Relaxed structures from a DFT study of interstitial Zn at the As core of the 90° Shockley partial in GaAs (F-43m)

They can include metastable forms and reference structures, such as a clean host or a free molecule. Learned potentials proposed many of the starting structures, and made any amorphous part.

The defect in the dipole's cell (As288Ga288Zn, charge -1, net moment 1 μB), relaxed in r2SCAN:
577
Lattice="19.6274 -19.6999 0.0151 21.968 19.6999 -0.0305 0 0 16.0337" pbc="T T T"
As 20.435 -16.825 0.019
Ga 22.723 -15.995 0.018
As 15.682 -13.531 0.019
As 22.621 -13.539 0.013
Ga 18 -12.71 0.02
Ga 24.901 -12.68 0.006
As 10.974 -10.268 0.023
As 17.962 -10.25 0.015
As 24.866 -10.241 0.004
Ga 20.279 -9.436 0.013
As 20.302 -6.979 0.014
As 27.17 -7.008 0
Ga 22.615 -6.157 0.011
Ga 29.472 -6.23 0.013
Ga 8.594 -6.12 0.019
Ga 15.691 -6.141 0.006
As 29.499 -3.798 0.003
As 36.229 -3.752 0.027
As 8.504 -3.661 0.022
As 15.813 -3.684 0.002
As 22.712 -3.701 0.016
Ga 3.818 -2.866 0.018
Ga 18.17 -2.869 0.007
Ga 25.021 -2.869 0.013
As 18.501 -0.423 0.006
As 25.25 -0.412 0.03
As 38.273 -0.428 0.013
Ga 1.136 0.419 0.029
Ga 20.819 0.425 -0.005
Ga 27.563 0.414 0.017
As 28.13 2.825 -0.009
As 35.459 2.823 0.015
As 21.128 2.872 0.002
As 14.353 3.008 -0.005
Ga 23.462 3.704 0.004
Ga 37.761 3.709 0.002
Ga 16.636 3.759 0.003
As 30.594 6.063 0.008
As 16.707 6.193 0.004
As 23.577 6.161 0.001
Ga 32.932 6.935 0.005
Ga 19.001 7 -0.002
Ga 25.908 6.973 0.004
As 19.021 9.447 -0.001
As 25.945 9.435 -0.002
Ga 14.429 10.227 0.018
Ga 21.319 10.269 -0.007
Ga 28.273 10.252 0.006
As 14.403 12.665 0.049
As 21.283 12.722 -0.011
As 28.247 12.719 -0.006
Ga 16.682 13.506 0.002
Ga 23.586 13.544 -0.012
As 23.484 15.999 -0.018
Ga 18.86 16.81 -0.003
Ga 31.801 -3.032 0.087
As 3.474 -0.413 0.083
Ga 7.911 0.406 0.064
Ga 35.958 0.373 0.124
Ga 30.574 3.557 0.057
As 32.014 -0.617 0.23
Ga 13.876 0.627 0.273
Ga 11.634 0.62 1.312
Ga 12.17 -6.053 1.948
As 12.231 -3.569 1.859
As 10.965 2.941 1.902
As 16.995 -16.818 2.027
Ga 19.291 -15.983 2.026
As 19.174 -13.53 2.02
As 26.047 -13.499 1.994
Ga 14.468 -12.75 2.024
Ga 21.476 -12.712 2.016
As 14.46 -10.266 2.015
As 21.434 -10.258 2.014
As 28.308 -10.247 1.991
Ga 30.619 -9.488 2
Ga 9.812 -9.398 2.029
Ga 16.792 -9.435 2.021
Ga 23.734 -9.431 2.012
As 30.608 -7.063 2.001
As 16.824 -6.967 2.026
As 23.752 -6.981 2.011
As 9.824 -6.903 2.018
Ga 19.158 -6.154 2.021
Ga 26.057 -6.174 2.003
As 5.031 -3.671 2.03
As 19.272 -3.695 2.03
As 26.134 -3.721 2.003
Ga 21.602 -2.861 2.023
Ga 28.438 -2.933 2.004
Ga 14.669 -2.809 1.986
Ga 35.118 -2.846 2.019
As 28.667 -0.476 1.97
As 34.646 -0.466 1.967
As 21.859 -0.408 2.036
Ga 17.477 0.417 2.038
Ga 24.177 0.439 2.027
Ga 39.349 0.432 2.01
As 4.242 2.875 2.007
As 17.706 2.872 2.007
As 24.605 2.875 2.011
Ga 34.186 3.551 2.02
Ga 20.01 3.703 2.011
Ga 26.991 3.675 2.012
Ga 6.493 3.761 1.967
Ga 13.207 3.832 1.972
As 27.076 6.142 2.008
As 34.1 6.059 2.002
As 20.123 6.159 2.003
As 13.267 6.25 2.001
Ga 29.435 6.921 2.024
Ga 8.705 7.023 1.95
Ga 15.572 6.997 2.007
Ga 22.432 6.99 2.004
As 15.58 9.431 2.014
As 22.47 9.448 2
As 29.461 9.416 2.006
Ga 17.87 10.254 2.004
Ga 24.785 10.272 2.001
As 17.836 12.699 2.002
As 24.763 12.732 1.996
Ga 20.123 13.529 1.997
Ga 27.081 13.567 2.001
As 20.024 15.978 1.992
Ga 22.302 16.815 1.988
As 22.023 19.274 2.001
Ga 32.883 -6.222 2.073
As 32.865 -3.783 2.135
Ga 7.348 -2.792 2.068
As 15.188 -0.397 2.066
Ga 4.662 0.429 2.073
As 31.721 2.733 2.089
As 7.043 -0.337 2.209
Ga 30.975 0.361 2.226
As 11.744 -0.359 3.64
Ga 11.18 -2.75 3.918
Ga 35.884 0.388 3.866
Ga 9.856 3.813 3.932
As 9.847 6.244 3.947
As 20.448 -16.82 4.03
Ga 22.736 -15.989 4.029
As 15.687 -13.535 4.022
As 22.622 -13.539 4.021
Ga 18.004 -12.711 4.022
Ga 24.911 -12.714 4.013
As 10.976 -10.268 4.027
As 17.97 -10.253 4.02
As 24.864 -10.269 4.012
Ga 27.159 -9.468 4
Ga 13.297 -9.392 4.01
Ga 20.287 -9.435 4.018
As 20.317 -6.979 4.018
As 27.153 -7.036 4.006
As 13.313 -6.902 3.989
Ga 29.463 -6.319 4.002
Ga 15.667 -6.11 4.029
Ga 22.63 -6.15 4.015
Ga 8.67 -6.006 4.029
As 29.455 -3.908 3.987
As 22.739 -3.696 4.015
As 36.244 -3.744 4.003
As 15.756 -3.643 4.04
As 8.697 -3.497 4.035
Ga 3.797 -2.878 4.026
Ga 25.054 -2.871 4.009
Ga 18.134 -2.849 4.033
As 3.473 -0.421 4.031
As 25.301 -0.419 4.008
As 38.231 -0.422 3.985
Ga 1.161 0.427 4.019
Ga 27.615 0.386 3.956
As 28.137 2.816 4.027
As 35.457 2.836 4.011
As 14.277 2.879 3.961
As 21.133 2.878 4.017
As 7.574 3.004 3.996
Ga 16.573 3.69 4.004
Ga 23.468 3.715 4.012
Ga 37.765 3.707 3.992
As 16.678 6.143 4.006
As 23.586 6.174 4.008
Ga 32.937 6.935 4.006
Ga 12.137 7.032 4.004
Ga 18.977 6.97 4.006
Ga 25.919 6.993 4.006
As 19.01 9.421 4.003
As 12.13 9.458 4.007
As 25.966 9.461 4.002
Ga 14.435 10.226 4.016
Ga 21.309 10.254 4.005
Ga 28.3 10.295 4.002
As 14.418 12.657 4.031
As 21.278 12.708 4.001
As 28.306 12.781 3.997
Ga 16.69 13.513 4.005
Ga 23.578 13.532 4
As 23.471 15.986 3.995
Ga 18.873 16.821 3.991
Ga 31.675 -3.023 4.15
As 18.464 -0.402 4.099
Ga 14.039 0.406 4.053
Ga 20.798 0.431 4.065
Ga 30.576 3.574 4.088
As 30.596 6.073 4.05
Ga 8.073 0.617 4.292
As 31.174 -0.621 4.616
Ga 10.312 0.61 5.34
As 28.902 -0.607 5.776
As 34.877 -0.455 5.891
As 10.939 2.933 5.913
As 16.979 -16.82 6.033
Ga 19.283 -15.989 6.034
As 19.168 -13.533 6.03
As 26.046 -13.495 6.031
Ga 14.509 -12.702 6.022
Ga 21.473 -12.715 6.027
As 21.432 -10.259 6.024
As 14.482 -10.233 6.011
As 28.31 -10.247 6.004
Ga 30.612 -9.464 6.027
Ga 9.813 -9.397 6.029
Ga 16.812 -9.421 6.021
Ga 23.734 -9.432 6.015
As 16.845 -6.961 6.017
As 23.754 -6.983 6.018
As 30.606 -7.037 6.029
As 9.822 -6.905 6.031
Ga 26.061 -6.186 6.013
Ga 12.166 -6.054 6.012
Ga 19.178 -6.148 6.021
As 5.008 -3.702 6.021
As 19.3 -3.693 6.019
As 26.132 -3.74 6.013
As 12.216 -3.566 6.01
Ga 28.439 -3.005 5.977
Ga 21.636 -2.859 6.022
Ga 35.1 -2.919 5.992
Ga 7.311 -2.814 6.02
As 21.951 -0.411 6.036
Ga 24.274 0.438 6.026
Ga 39.334 0.428 5.986
As 4.239 2.883 6.022
As 17.68 2.871 6.018
As 24.607 2.884 6.016
Ga 13.228 3.728 5.975
Ga 19.998 3.699 6.015
Ga 26.971 3.695 6
Ga 34.254 3.683 6.02
Ga 6.501 3.765 6.026
As 34.158 6.149 6.009
As 13.253 6.177 5.994
As 20.115 6.157 6.013
As 27.072 6.159 6.012
Ga 8.71 7.016 5.968
Ga 15.553 6.97 6.007
Ga 22.427 6.984 6.01
Ga 29.42 6.966 6.023
As 15.575 9.409 6.012
As 22.467 9.44 6.009
As 29.454 9.445 6.012
Ga 17.868 10.235 6.005
Ga 24.783 10.259 6.007
As 17.842 12.68 5.997
As 24.755 12.717 6.003
Ga 20.124 13.531 6.004
Ga 27.07 13.543 5.998
As 20.027 15.984 5.996
Ga 22.307 16.825 6.001
As 22.042 19.288 6.003
Ga 32.905 -6.268 6.052
As 32.879 -3.838 6.087
Ga 14.621 -2.779 6.065
As 6.768 -0.401 6.103
Ga 4.491 0.423 6.065
Ga 17.283 0.429 6.089
As 31.924 2.809 6.095
As 14.897 -0.327 6.208
Ga 32.613 0.416 6.298
As 10.199 -0.385 7.649
Ga 10.811 -2.775 7.92
Ga 27.895 0.417 7.925
Ga 35.941 0.376 7.897
Ga 9.87 3.782 7.933
As 20.445 -16.821 8.041
Ga 22.731 -15.988 8.038
As 15.683 -13.53 8.032
As 22.628 -13.531 8.031
Ga 18.002 -12.706 8.035
Ga 24.908 -12.668 8.022
As 10.978 -10.253 8.037
As 17.968 -10.245 8.031
As 24.879 -10.225 8.021
Ga 13.31 -9.415 8.018
Ga 20.288 -9.428 8.029
Ga 27.183 -9.422 8.008
As 20.32 -6.969 8.029
As 27.202 -6.976 8.019
As 13.346 -6.942 7.995
Ga 29.509 -6.186 8.031
Ga 8.594 -6.118 8.037
Ga 15.693 -6.137 8.023
Ga 22.639 -6.144 8.025
As 36.242 -3.784 7.985
As 8.503 -3.66 8.041
As 15.814 -3.681 8.018
As 22.76 -3.684 8.026
As 29.565 -3.733 8.022
Ga 3.823 -2.868 8.04
Ga 18.171 -2.864 8.024
Ga 25.086 -2.855 8.018
As 18.502 -0.418 8.025
As 25.489 -0.413 7.958
As 38.252 -0.432 7.989
Ga 20.821 0.429 8.012
As 35.456 2.821 8.014
As 7.629 2.886 8.007
As 21.129 2.878 8.02
As 28.185 2.86 7.977
As 14.35 3.009 8.013
Ga 30.595 3.627 8.038
Ga 23.464 3.712 8.017
Ga 37.763 3.709 8.011
Ga 16.631 3.764 8.02
As 30.601 6.11 8.018
As 9.839 6.216 7.967
As 16.704 6.197 8.018
As 23.576 6.167 8.018
Ga 12.135 6.998 7.996
Ga 18.997 7.004 8.017
Ga 25.91 6.975 8.018
Ga 32.941 6.956 8.009
As 12.129 9.429 8.006
As 19.02 9.449 8.016
As 25.945 9.436 8.016
Ga 14.435 10.201 8.017
Ga 21.319 10.269 8.013
Ga 28.272 10.256 8.021
As 14.417 12.629 8.032
As 21.285 12.721 8.01
As 28.247 12.722 8.012
Ga 16.694 13.477 7.996
Ga 23.588 13.543 8.01
As 23.487 15.997 8.006
Ga 18.864 16.804 7.995
Ga 31.886 -3.013 8.146
As 3.488 -0.414 8.11
Ga 1.156 0.423 8.064
Ga 7.912 0.407 8.085
Ga 13.869 0.63 8.292
As 32.445 -0.62 8.558
Ga 11.629 0.62 9.335
As 34.713 -0.61 9.757
As 12.231 -3.567 9.876
As 10.963 2.942 9.921
As 16.992 -16.816 10.036
Ga 19.293 -15.981 10.042
As 19.174 -13.528 10.036
As 26.046 -13.497 10.011
Ga 14.472 -12.745 10.036
Ga 21.478 -12.707 10.033
As 14.463 -10.261 10.029
As 21.44 -10.252 10.03
As 28.302 -10.246 10.009
Ga 30.607 -9.483 10.023
Ga 9.815 -9.393 10.045
Ga 16.796 -9.431 10.036
Ga 23.742 -9.421 10.029
As 30.595 -7.056 10.033
As 16.831 -6.962 10.04
As 23.77 -6.969 10.028
As 9.825 -6.9 10.036
Ga 26.077 -6.155 10.023
Ga 12.172 -6.051 9.965
Ga 19.166 -6.149 10.032
As 19.288 -3.689 10.037
As 26.176 -3.7 10.024
Ga 35.112 -3.027 9.999
Ga 21.624 -2.855 10.021
Ga 28.491 -2.912 10.035
Ga 14.669 -2.807 10.002
As 28.798 -0.457 9.999
As 21.934 -0.405 10.007
Ga 24.29 0.428 9.959
Ga 39.309 0.431 9.999
As 4.244 2.876 10.027
As 17.705 2.878 10.024
As 24.628 2.874 10.008
Ga 34.161 3.569 10.007
Ga 20.009 3.709 10.026
Ga 27.01 3.665 10.015
Ga 6.494 3.763 9.986
Ga 13.206 3.831 9.991
As 27.086 6.136 10.015
As 34.104 6.073 10.007
As 13.267 6.249 10.019
As 20.12 6.164 10.022
Ga 29.437 6.938 10.038
Ga 8.702 7.023 9.967
Ga 15.572 6.994 10.024
Ga 22.431 6.991 10.023
As 15.58 9.426 10.029
As 22.469 9.448 10.02
As 29.461 9.427 10.024
Ga 17.868 10.252 10.022
Ga 24.786 10.27 10.02
As 17.832 12.698 10.018
As 24.763 12.731 10.017
Ga 20.119 13.528 10.013
Ga 27.081 13.565 10.021
As 20.014 15.979 10.003
Ga 22.294 16.817 10.005
As 21.993 19.276 10.012
Ga 32.904 -6.343 10.071
As 32.888 -3.938 10.131
As 5.031 -3.673 10.052
Ga 7.348 -2.793 10.088
As 15.186 -0.395 10.081
Ga 4.666 0.428 10.099
Ga 17.474 0.422 10.052
As 31.708 2.793 10.073
As 7.046 -0.337 10.232
Ga 31.075 0.409 10.275
As 11.746 -0.36 11.66
Ga 11.182 -2.751 11.936
As 38.135 -0.427 11.945
Ga 35.749 0.395 11.897
Ga 9.855 3.813 11.95
As 20.445 -16.82 12.046
Ga 22.735 -15.987 12.046
As 15.676 -13.547 12.036
As 22.623 -13.536 12.038
Ga 17.997 -12.72 12.037
Ga 24.913 -12.706 12.03
As 10.979 -10.265 12.043
As 17.966 -10.259 12.035
As 24.872 -10.258 12.03
Ga 13.301 -9.389 12.025
Ga 20.283 -9.439 12.032
Ga 27.169 -9.445 12.018
As 20.315 -6.981 12.03
As 27.173 -7.006 12.029
As 13.316 -6.899 12.004
Ga 22.627 -6.15 12.026
Ga 29.478 -6.232 12.035
Ga 15.67 -6.108 12.042
Ga 8.671 -6.008 12.048
As 36.233 -3.751 12.041
As 22.738 -3.695 12.021
Ga 3.79 -2.878 12.043
Ga 25.054 -2.867 12.016
Ga 18.142 -2.846 12.038
As 3.456 -0.421 12.046
As 25.31 -0.411 11.99
Ga 1.137 0.424 12.031
Ga 20.832 0.426 12.04
Ga 27.633 0.415 11.956
As 28.147 2.834 12.048
As 35.419 2.844 12.002
As 14.278 2.879 11.978
As 21.142 2.875 12.023
As 7.575 3.004 12.014
Ga 16.573 3.693 12.023
Ga 23.479 3.703 12.017
Ga 37.754 3.691 12
As 16.677 6.148 12.028
As 9.845 6.243 11.963
As 23.591 6.165 12.019
Ga 32.943 6.94 12.019
Ga 12.135 7.03 12.02
Ga 18.976 6.974 12.026
Ga 25.925 6.982 12.019
As 19.005 9.427 12.025
As 12.128 9.455 12.022
As 25.968 9.453 12.018
Ga 14.441 10.201 12.043
Ga 21.305 10.256 12.024
Ga 28.301 10.292 12.023
As 21.27 12.711 12.02
As 28.307 12.778 12.018
Ga 16.686 13.5 12.027
Ga 23.572 13.533 12.017
As 23.462 15.987 12.012
Ga 18.858 16.818 12
As 29.508 -3.798 12.052
As 15.762 -3.641 12.052
As 8.698 -3.499 12.054
Ga 31.804 -3.03 12.117
As 18.487 -0.402 12.094
Ga 14.042 0.405 12.07
Ga 30.578 3.605 12.083
As 30.597 6.094 12.068
As 14.424 12.623 12.063
As 32.069 -0.622 12.193
Ga 8.076 0.617 12.312
Ga 10.314 0.61 13.358
As 10.94 2.934 13.93
As 16.959 -16.825 14.045
Ga 19.27 -15.999 14.047
As 19.157 -13.543 14.046
As 26.045 -13.496 14.047
Ga 14.517 -12.698 14.042
Ga 21.463 -12.726 14.043
As 21.418 -10.273 14.04
As 14.483 -10.231 14.027
As 28.307 -10.248 14.02
Ga 23.717 -9.452 14.031
Ga 30.608 -9.462 14.038
Ga 9.815 -9.403 14.049
Ga 16.812 -9.422 14.037
As 16.843 -6.963 14.032
As 23.72 -7.009 14.035
As 30.601 -7.034 14.044
As 9.824 -6.909 14.049
Ga 19.174 -6.151 14.034
Ga 26.02 -6.223 14.032
Ga 12.168 -6.056 14.029
As 26.048 -3.792 14.038
As 5.006 -3.703 14.036
As 19.293 -3.696 14.03
As 12.22 -3.567 14.027
Ga 28.327 -3.032 14.039
Ga 21.626 -2.865 14.029
Ga 7.309 -2.814 14.036
As 28.348 -0.61 14.024
As 21.932 -0.417 14.034
Ga 24.245 0.438 14.018
Ga 39.256 0.419 13.987
As 4.238 2.882 14.038
As 17.685 2.869 14.032
As 24.605 2.88 14.031
Ga 13.229 3.727 13.992
Ga 20.004 3.692 14.025
Ga 26.969 3.69 14.034
Ga 34.269 3.707 14.05
Ga 6.499 3.765 14.042
As 13.255 6.176 14.009
As 20.118 6.152 14.027
As 27.071 6.153 14.031
As 34.164 6.164 14.028
Ga 8.708 7.015 13.983
Ga 15.553 6.972 14.034
Ga 22.431 6.977 14.024
As 15.572 9.413 14.049
As 22.467 9.435 14.023
As 29.455 9.437 14.034
Ga 17.863 10.245 14.029
Ga 24.783 10.255 14.022
As 17.829 12.693 14.032
As 24.753 12.714 14.017
Ga 20.113 13.538 14.022
Ga 27.068 13.542 14.015
As 20.009 15.994 14.015
Ga 22.292 16.828 14.015
As 21.99 19.288 14.004
Ga 32.907 -6.286 14.078
As 32.884 -3.863 14.113
Ga 35.099 -2.939 14.057
Ga 14.627 -2.78 14.079
As 35.048 -0.461 14.056
As 6.763 -0.401 14.117
Ga 4.485 0.42 14.076
Ga 17.301 0.425 14.094
As 31.931 2.847 14.093
Ga 29.42 6.956 14.053
Zn 30.628 -0.573 14.175
As 14.91 -0.328 14.22
Ga 32.874 0.558 14.229
As 10.199 -0.386 15.663
Ga 10.812 -2.776 15.935
Ga 9.871 3.784 15.948
Ga 13.306 -9.424 16.037
Ga 27.169 -9.445 16.026
As 13.344 -6.948 16.012
As 7.63 2.886 16.022
As 9.84 6.218 15.982
Ga 12.137 6.999 16.009
As 12.131 9.43 16.015
